Relaxed structures from a DFT study of a free-standing (10-10) film of 6 cation layers cut from wurtzite (P63mc) ZnO; 2×1 cell, with 1 × (O replaced by 2 Cl) on each face per 34 Å² cell

They can include metastable forms, forms that only their symmetry keeps from distorting, and reference structures, such as a clean host or a free molecule. Many lattices were held, and may come from another functional. Learned potentials proposed many of the starting structures, and made any amorphous part.

A film (4 Cl, 22 O and 24 Zn atoms), relaxed in r2SCAN+rVV10:
50
Lattice="6.4613 0 0 0 5.2 0 0 0 32.7" pbc="T T F"
Cl 4.96 4.653 7.007
Cl 3.201 2.029 8.379
Zn 3.38 4.877 8.725
Zn 6.365 5.188 8.803
O 6.436 1.865 8.999
O 1.654 4.581 9.618
Zn 1.463 2.629 9.821
Zn 4.98 2.587 9.912
O 4.843 4.521 9.97
Zn 1.636 0.011 11.544
O 1.641 1.988 11.663
Zn 4.845 0.013 11.771
O 4.83 1.978 11.763
Zn 0.026 2.607 12.628
O 0.064 4.584 12.582
O 3.182 4.598 12.615
Zn 3.214 2.629 12.651
Zn 0.023 0.004 14.453
Zn 3.223 0.017 14.481
O 0.008 1.981 14.487
O 3.237 1.989 14.51
Zn 1.616 2.61 15.429
Zn 4.86 2.608 15.434
O 1.616 4.58 15.414
O 4.86 4.588 15.391
Zn 1.617 0.004 17.271
Zn 4.86 0.003 17.266
O 1.617 1.975 17.283
O 4.86 1.982 17.307
Zn 0.023 2.594 18.247
Zn 3.224 2.607 18.218
O 0.009 4.572 18.211
O 3.237 4.581 18.189
Zn 3.214 0.016 20.049
O 0.065 1.969 20.117
O 3.182 1.985 20.083
Zn 0.027 5.191 20.072
Zn 4.846 2.597 20.928
O 4.831 4.563 20.936
O 1.642 4.573 21.038
Zn 1.636 2.595 21.155
O 4.841 1.907 22.73
Zn 4.978 5.174 22.787
Zn 1.461 0.016 22.879
O 1.652 1.967 23.082
O 6.434 4.453 23.701
Zn 6.362 2.577 23.897
Zn 3.377 2.26 23.976
Cl 3.2 4.615 24.32
Cl 4.957 2.04 25.693
